Relaxed structures: amorphous In85Zn15 oxide

A learned potential made each cell by melting and quenching, and DFT then relaxed it at 0 K.

A cell of the glass, with its volume free (In34O57Zn6), relaxed in r2SCAN+rVV10:
97
Lattice="10.8814 0 0 0 10.8814 0 0 0 10.8814" pbc="T T T"
In 8.692 5.587 0.008
In 5.697 3.375 0.227
In 3.73 6.01 0.262
O 9.493 0.866 0.409
O 10.468 6.658 0.413
O 8.285 8.709 0.352
O 3.628 10.011 0.613
O 1.292 1.588 0.673
O 9.926 3.79 0.837
O 5.488 7.434 0.872
O 0.24 9.325 0.855
O 2.552 7.353 1.287
O 6.19 10.776 1.26
O 6.991 2.701 1.724
In 1.069 3.585 1.714
O 4.773 4.728 1.699
In 2.653 0.526 1.884
O 7.97 5.495 1.938
In 5.084 9.178 2.147
In 10.083 10.81 2.162
In 10.449 7.603 2.304
In 8.793 3.533 2.554
In 6.175 6.154 2.565
O 2.757 2.392 2.789
In 6.702 1.076 2.954
O 2.191 5.1 3.018
O 9.251 9.125 3.088
O 0.915 0.326 3.242
O 8.799 1.269 3.28
O 3.642 10.186 3.314
In 2.766 7.109 3.358
O 0.061 3.226 3.529
In 3.992 3.838 3.533
O 10.224 5.903 3.496
O 4.779 7.524 3.499
O 1.053 8.107 3.725
O 6.362 10.126 3.995
O 5.336 2 4.399
O 5.57 4.887 4.39
O 7.178 7.135 4.389
In 1.528 2 4.563
O 8.321 3.715 4.562
In 0.858 4.988 4.69
In 1.085 9.797 4.808
In 8.737 5.814 4.94
In 8.118 9.072 4.855
In 4.618 0.036 5.033
In 9.398 1.721 5.237
O 2.61 3.689 5.271
O 2.478 0.416 5.528
O 3.098 6.543 5.466
In 5.335 6.68 5.465
O 10.003 10.415 5.606
In 6.565 3.381 5.667
O 9.328 7.685 6.123
O 0.222 2.226 6.203
O 10.391 5.087 6.281
O 7.71 1.757 6.427
O 7.471 5.362 6.728
O 7.248 9.482 6.738
O 1.558 8.967 6.791
O 4.471 10.247 6.996
In 3.282 3.802 7.213
O 5.282 3.864 7.196
In 10.342 9.139 7.311
In 2.638 7.149 7.385
O 4.963 7.094 7.494
Zn 0.053 3.619 7.571
In 2.569 10.859 7.579
In 9.154 6.289 7.744
Zn 5.669 8.908 7.721
In 7.66 0.266 7.829
O 1.819 5.101 7.892
O 2.855 2.002 8.107
In 6.218 5.283 8.47
O 10.625 7.557 8.719
O 9.44 10.283 8.817
O 0.071 2.333 9.117
O 9.908 4.83 9.093
O 7.618 6.708 9.292
O 1.619 10.38 9.335
O 7.434 1.426 9.519
O 2.549 7.225 9.495
O 6.103 9.777 9.464
In 0.832 5.822 9.72
O 4.676 4.804 9.772
Zn 0.033 0.476 9.887
In 2.308 2.488 9.999
In 9.091 2.725 10.05
O 7.394 4.087 10.028
Zn 9.925 8.473 10.307
Zn 4.947 0.166 10.442
Zn 6.676 8.03 10.365
O 4.236 1.903 10.815
In 2.064 8.861 10.759
In 7.8 10.647 10.774
O 2.006 4.442 10.877

A cell of the glass, with its volume free (In34O57Zn6), relaxed in r2SCAN+rVV10:
97
Lattice="10.9538 0 0 0 10.9538 0 0 0 10.9538" pbc="T T T"
O 5.865 2.528 0.055
In 6.279 9.108 0.085
O 8.748 0.828 0.161
O 2.636 7.8 0.239
O 5.066 5.05 0.533
O 3 2.251 0.629
O 10.27 3.224 0.563
O 2.007 5.001 0.569
O 10.873 8.578 0.666
O 5.544 10.894 0.745
Zn 7.001 1.263 0.982
O 0.57 0.162 1.199
Zn 4.445 3.4 1.246
O 8.054 9.109 1.215
O 10.417 5.897 1.31
O 5.268 7.729 1.301
O 3.06 10.207 1.569
In 10.038 1.526 1.718
In 8.825 7.236 1.689
In 0.686 4.33 2.019
In 2.245 1.115 2.284
O 7.764 5.477 2.324
In 5.73 5.894 2.29
In 3.428 8.257 2.313
Zn 4.992 10.849 2.642
In 0.104 9.544 2.724
O 0.613 2.462 2.94
O 6.651 1.239 2.969
O 4.798 3.999 3.09
O 9.666 0.203 3.295
O 1.617 8.191 3.359
O 9.758 7.986 3.516
O 4.245 6.67 3.595
O 3.861 1.151 3.699
O 1.496 5.132 3.808
O 1.344 10.888 3.901
O 4.495 9.391 4.018
In 5.401 2.466 4.447
In 8.014 5.131 4.363
In 7.961 0.585 4.454
In 3.447 4.94 4.537
In 0.5 6.938 4.531
O 7.075 7.055 4.555
In 0.05 1.293 4.908
O 9.907 5.46 5.006
In 2.976 10.459 5.078
O 9.161 2.253 5.174
In 5.233 7.782 5.234
O 6.835 3.878 5.353
Zn 0.381 4.248 5.422
In 8.687 8.06 5.446
O 1.25 2.718 5.847
O 4.028 3.425 5.849
O 8.352 10.018 5.798
O 6.473 1.159 5.887
O 10.687 8.151 6.218
O 4.159 6.211 6.272
O 1.127 5.839 6.428
O 0.891 0.2 6.533
O 3.654 0.483 6.756
O 2.758 8.866 6.765
In 7.874 2.732 6.855
O 5.945 8.78 6.957
O 8.485 6.826 7.244
Zn 5.097 1.579 7.317
In 2.034 1.702 7.494
In 2.546 6.906 7.475
In 4.626 4.5 7.578
In 0.59 9.512 7.615
In 7.317 10.466 7.573
In 10.456 6.434 7.688
O 8.662 1.083 7.897
O 6.108 3.06 7.944
In 4.267 9.668 8.078
O 5.64 0.209 8.724
O 3.508 2.686 8.749
In 7.069 7.237 8.7
O 0.981 7.772 8.754
O 3.084 5.476 8.907
O 5.874 5.565 8.939
O 0.725 2.434 8.973
O 8.488 3.574 9.175
O 7.778 9.221 9.28
O 0.002 5.369 9.418
O 10.876 10.46 9.399
O 2.933 10.69 9.418
In 9.779 1.825 9.459
O 5.128 8.215 9.475
Zn 6.542 3.819 9.731
In 2.01 3.742 9.906
In 4.36 1.144 10.245
In 4.248 6.542 10.403
O 8.219 6.663 10.54
In 9.275 4.869 10.609
In 9.352 9.723 10.607
In 0.863 6.765 10.817
In 1.688 9.847 10.831

A cell of the glass, with its volume free (In34O57Zn6), relaxed in r2SCAN+rVV10:
97
Lattice="10.8675 0 0 0 10.8675 0 0 0 10.8675" pbc="T T T"
In 6.611 7.529 0.138
O 1.872 4.631 0.231
O 7.95 2.789 0.428
Zn 9.381 8.576 0.548
In 8.311 4.802 0.552
In 3.931 10.553 0.713
O 5.558 1.146 0.815
O 2.336 9.246 0.864
In 0.503 5.697 1.352
O 5.696 9.004 1.417
O 8.135 0.061 1.454
O 3.913 6.256 1.49
In 10.212 0.429 1.588
O 0.335 2.221 1.566
O 6.844 5.957 1.578
In 5.156 4.587 1.974
O 8.444 8.213 2.153
In 7.434 1.922 2.257
O 9.531 4.952 2.274
O 3.768 3.132 2.465
O 0.695 7.389 2.694
In 4.822 7.612 2.756
O 3.542 10.708 2.787
In 1.927 9.381 2.952
In 7.124 9.715 3.019
O 6.713 3.629 3.178
O 0.02 10.131 3.18
O 1.169 4.651 3.349
In 4.575 1.492 3.39
O 9.245 1.627 3.385
In 10.413 3.326 3.489
In 7.719 5.492 3.489
O 6.404 0.717 3.652
In 9.878 8.266 3.698
O 5.522 5.931 3.86
Zn 2.761 3.736 3.975
O 3.158 7.921 3.952
In 1.678 6.473 4.33
O 5.776 8.727 4.433
O 8.48 6.96 4.663
O 8.541 9.656 4.655
O 9.043 4.335 4.978
O 3.598 2.278 5.087
In 9.467 0.577 5.232
O 2.155 10.104 5.22
O 0.306 2.204 5.328
Zn 4.043 9.372 5.296
Zn 2.012 1.103 5.513
O 2.848 5.09 5.523
O 0.252 7.473 5.495
In 4.641 6.231 5.672
Zn 9.723 5.974 5.982
In 7.411 8.228 5.964
In 7.516 3.486 6.086
O 7.781 1.493 6.162
O 5.703 4.494 6.529
O 3.089 7.595 6.656
In 1.051 9.098 6.753
O 10.464 10.651 6.906
In 4.049 3.219 7.001
O 5.796 7.292 6.996
O 4.657 10.223 6.97
O 2.334 1.924 7.342
In 0.518 2.962 7.286
O 0.21 5.073 7.345
O 8.496 6.629 7.341
In 6.482 0.436 7.411
O 7.627 9.607 7.421
In 2.06 6.007 7.595
O 7.895 3.913 8.09
In 6.724 5.756 8.244
O 5.115 1.87 8.295
In 4.272 8.396 8.344
O 3.262 4.537 8.394
O 10.72 8.225 8.379
In 3.415 0.491 8.483
O 2.273 9.648 8.465
In 9.324 9.938 8.616
In 9.838 6.287 8.999
O 7.971 0.796 9.084
O 0.016 2.099 9.082
In 8.89 2.677 9.432
O 2.5 7.1 9.355
O 5.253 6.878 9.536
O 4.9 10.05 9.703
O 7.897 6.213 9.953
In 1.21 8.656 10.092
O 7.898 8.974 10.147
O 10.006 4.483 10.17
Zn 4.857 2.427 10.331
In 3.627 5.584 10.339
O 3.019 1.439 10.39
O 10.46 10.1 10.635
In 6.862 10.727 10.621
In 1.319 2.708 10.686
O 5.196 4.209 10.738
O 10.648 7.156 10.86
